Relaxed point defects in CaAl2O4 (Pnma)

Each is one defect in a periodic cell, named by the atoms that it adds and removes. Nearby atoms may have rearranged, and its site needn't be the most stable one. Unless it was free, the lattice is the bulk crystal's, which may come from another functional.

One Ca vacancy (Al32Ca15O64, net moment 1.8 μB), relaxed in r2SCAN:
111
Lattice="-8.9066 -5.7335 0 8.9066 -5.7335 0 0 17.2006 10.3124" pbc="T T T"
O 0.987 -9.301 0.136
O 0.987 -0.732 0.136
O 1.02 -6.474 0.2
O 1.02 -3.56 0.2
O -5.133 -6.474 0.687
O 3.756 -6.463 0.736
O -5.133 -3.559 0.687
O 3.756 -3.571 0.736
Al -0.718 -6.455 1.082
Al -0.718 -3.579 1.082
Al 8.17 -3.611 1.114
Al 5 -2.157 1.145
Al -3.906 -2.143 1.145
Al -0.736 -0.689 1.114
Al -4.069 -5.017 1.168
Al 4.992 -5.017 1.155
O -2.643 -6.472 1.574
Ca 2.158 -5.017 1.612
O -2.643 -3.561 1.574
O 6.257 -3.588 1.585
O -2.649 -0.712 1.585
Ca -6.757 -2.37 1.652
Ca 2.149 -1.93 1.652
O -0.23 -5.017 2.223
O 8.678 -2.164 2.227
O -0.228 -2.137 2.227
O -0.286 0.717 2.244
O -4.687 -2.16 2.932
O 4.219 -2.14 2.932
O -4.687 0.717 2.931
O 4.262 0.717 2.953
Ca 6.595 0.717 3.518
O 1.81 -3.583 3.584
Ca -2.298 -2.153 3.552
O -7.097 -0.717 3.584
Ca -2.277 0.717 3.571
Ca -2.298 3.587 3.552
O 1.811 -0.749 3.671
O 1.811 2.182 3.671
Al 0.631 0.717 3.926
Al 0.556 -2.148 4.034
Al -8.355 0.717 4.014
Al 0.556 3.581 4.034
Al -5.186 -0.722 4.085
Al 3.709 -0.7 4.076
Al 3.709 2.134 4.076
Al -5.186 2.156 4.085
O -0.691 -3.586 4.415
O -0.693 -0.729 4.417
O -0.693 2.163 4.417
O -0.691 5.02 4.415
O -3.434 -0.717 4.955
O 5.478 2.15 4.962
O -3.434 2.151 4.955
O -3.428 5.017 4.962
O 3.448 0.717 5.361
O -5.459 3.58 5.361
O 3.448 3.587 5.361
O 3.44 6.45 5.352
O 0.685 0.717 5.887
O 0.684 3.592 5.914
O 0.689 6.45 5.897
O 0.684 9.309 5.914
Al -3.726 3.586 6.213
Al 5.181 3.58 6.213
Al -3.721 6.45 6.21
Al 5.179 6.45 6.21
Al -0.546 2.141 6.281
Al -0.548 5.017 6.297
Al 8.36 5.026 6.281
Al -0.548 7.884 6.297
Ca 2.298 2.147 6.733
O -1.811 3.582 6.747
Ca -6.608 5.02 6.733
Ca 2.299 5.019 6.744
O -1.806 6.45 6.746
O 7.094 6.45 6.741
Ca 2.299 7.882 6.744
O -1.811 9.318 6.747
O -4.216 5.02 7.383
O 4.691 5.018 7.377
O -4.216 7.88 7.383
O 4.691 7.883 7.377
O 0.234 5.016 8.083
O -8.673 7.878 8.09
O 0.234 7.885 8.083
O 0.234 10.756 8.09
Ca -2.145 5.025 8.694
O 2.641 6.45 8.693
Ca -2.145 7.876 8.694
Ca 6.755 7.878 8.705
O -6.253 9.315 8.706
O 2.654 9.319 8.706
Ca -2.152 10.756 8.705
O 2.644 12.184 8.732
Al 3.908 7.874 9.149
Al -4.999 10.76 9.149
Al -5.001 7.882 9.169
Al -8.14 9.296 9.212
Al 0.766 9.338 9.212
Al 3.905 10.752 9.169
Al 0.773 6.45 9.255
Al 0.737 12.184 9.255
O -3.74 9.308 9.563
O 5.166 9.326 9.563
O -3.769 12.184 9.563
O 5.151 12.184 9.579
O -1.006 6.45 10.131
O -1.004 9.289 10.133
O -1.001 12.184 10.116
O -1.004 15.078 10.133
